Relaxed surfaces of MnCo4Ge6 (I-42m)

Miller indices refer to the conventional cell with roughly a = 6.1 Å, c = 8.7 Å. A slab's termination, or an adsorbate's site, needn't be the most stable one. Unless it was free, the lattice is the bulk crystal's, which may come from another functional.

A (112) slab (12 Co, 18 Ge and 3 Mn atoms, net moment 13.5 μB), relaxed in RPBE with the first 16 atoms held:
33
Lattice="6.1806 0 0 0 8.7386 0 0 0 22.7652" pbc="T T F"
Ge 3.804 4.369 6.124
Co 5.692 3.026 6.509
Co 5.692 5.713 6.509
Mn 0.035 0 6.626
Co 1.606 4.369 6.755
Ge 1.631 2.099 6.989
Ge 1.631 6.64 6.989
Co 2.445 0 7.534
Ge 4.294 1.538 7.58
Ge 4.294 7.201 7.58
Ge 6.01 4.369 8.329
Mn 3.089 4.369 8.98
Ge 0.784 0 9.282
Co 2.616 1.594 9.453
Co 2.616 7.144 9.453
Co 4.689 0 9.635
Ge 4.626 2.209 10.505
Co 5.547 4.369 10.547
Ge 4.626 6.529 10.505
Ge 1.333 2.932 10.825
Ge 1.333 5.806 10.825
Ge 2.8 0 11.243
Mn 0.084 0 12.037
Co 5.675 2.839 12.565
Ge 3.835 4.369 12.61
Co 5.675 5.899 12.565
Co 1.553 4.369 12.763
Co 2.444 0 13.509
Ge 4.369 1.297 13.543
Ge 4.369 7.442 13.543
Ge 1.492 2.107 13.636
Ge 1.492 6.632 13.636
Ge 5.996 4.369 14.599

A (112) slab with O added as an adsorbate (12 Co, 18 Ge, 3 Mn and 1 O atoms, net moment 14 μB), relaxed in RPBE with the first 16 atoms held:
34
Lattice="6.1806 0 0 0 8.7386 0 0 0 22.7652" pbc="T T F"
Ge 3.804 4.369 6.124
Co 5.692 3.026 6.509
Co 5.692 5.713 6.509
Mn 0.035 0 6.626
Co 1.606 4.369 6.755
Ge 1.631 2.099 6.989
Ge 1.631 6.64 6.989
Co 2.445 0 7.534
Ge 4.294 1.538 7.58
Ge 4.294 7.201 7.58
Ge 6.01 4.369 8.329
Mn 3.089 4.369 8.98
Ge 0.784 0 9.282
Co 2.616 1.594 9.453
Co 2.616 7.144 9.453
Co 4.689 0 9.635
Ge 4.627 2.191 10.527
Co 5.542 4.369 10.544
Ge 4.627 6.547 10.527
Ge 1.315 2.93 10.795
Ge 1.315 5.809 10.795
Ge 2.807 0 11.243
Mn 0.028 0 12.165
Co 5.578 2.924 12.598
Ge 3.729 4.369 12.555
Co 5.578 5.815 12.598
Co 1.48 4.369 12.718
Co 2.389 0 13.465
Ge 1.383 2.101 13.592
Ge 1.383 6.638 13.592
Ge 4.232 1.43 13.69
Ge 4.232 7.308 13.69
O 5.384 0 14.207
Ge 5.993 4.369 14.647

A (112) slab with O added as an adsorbate (12 Co, 18 Ge, 3 Mn and 1 O atoms, net moment 14.1 μB), relaxed in RPBE with the first 17 atoms held:
34
Lattice="6.1806 0 0 0 8.7386 0 0 0 22.7652" pbc="T T F"
Ge 6.013 4.369 5.674
Co 2.453 0 6.731
Ge 4.391 1.297 6.716
Ge 1.496 2.111 6.654
Ge 1.496 6.628 6.654
Ge 4.391 7.441 6.716
Co 1.556 4.369 7.522
Co 5.674 2.865 7.716
Ge 3.824 4.369 7.683
Co 5.674 5.873 7.716
Mn 0.085 0 8.231
Ge 2.786 0 8.98
Ge 1.301 2.953 9.498
Ge 1.301 5.785 9.498
Ge 4.633 2.185 9.74
Ge 4.633 6.554 9.74
Co 5.523 4.369 9.795
Co 4.642 0 10.788
Co 2.642 1.68 10.828
Co 2.642 7.059 10.828
Ge 0.807 0 10.906
Mn 3.04 4.369 11.354
Ge 5.934 4.369 11.974
Co 2.504 0 12.657
Ge 4.318 1.558 12.717
Ge 4.318 7.18 12.717
Ge 1.641 2.154 13.025
Ge 1.641 6.584 13.025
Mn 0.118 0 13.585
Co 1.552 4.369 13.708
Co 5.689 3.021 13.856
Co 5.689 5.718 13.856
Ge 3.735 4.369 14.259
O 0.2 4.369 15.004

A (112) slab with N added as an adsorbate (12 Co, 18 Ge, 3 Mn and 1 N atoms, net moment 13.3 μB), relaxed in RPBE with the first 17 atoms held:
34
Lattice="6.1806 0 0 0 8.7386 0 0 0 22.7652" pbc="T T F"
Ge 6.013 4.369 5.674
Co 2.453 0 6.731
Ge 4.391 1.297 6.716
Ge 1.496 2.111 6.654
Ge 1.496 6.628 6.654
Ge 4.391 7.441 6.716
Co 1.556 4.369 7.522
Co 5.674 2.865 7.716
Ge 3.824 4.369 7.683
Co 5.674 5.873 7.716
Mn 0.085 0 8.231
Ge 2.786 0 8.98
Ge 1.301 2.953 9.498
Ge 1.301 5.785 9.498
Ge 4.633 2.185 9.74
Ge 4.633 6.554 9.74
Co 5.523 4.369 9.795
Co 4.634 0 10.716
Co 2.641 1.68 10.827
Co 2.641 7.058 10.827
Ge 0.792 0 10.891
Mn 3.06 4.369 11.286
Ge 5.793 4.369 12.03
Co 2.467 0 12.641
Ge 4.327 1.452 12.722
Ge 4.327 7.287 12.722
Ge 1.664 2.186 12.982
Ge 1.664 6.553 12.982
Mn 0.187 0 13.65
Co 1.496 4.369 13.78
Co 5.756 2.831 13.866
Co 5.756 5.908 13.866
Ge 3.842 4.369 14.157
N 6.131 4.369 14.76
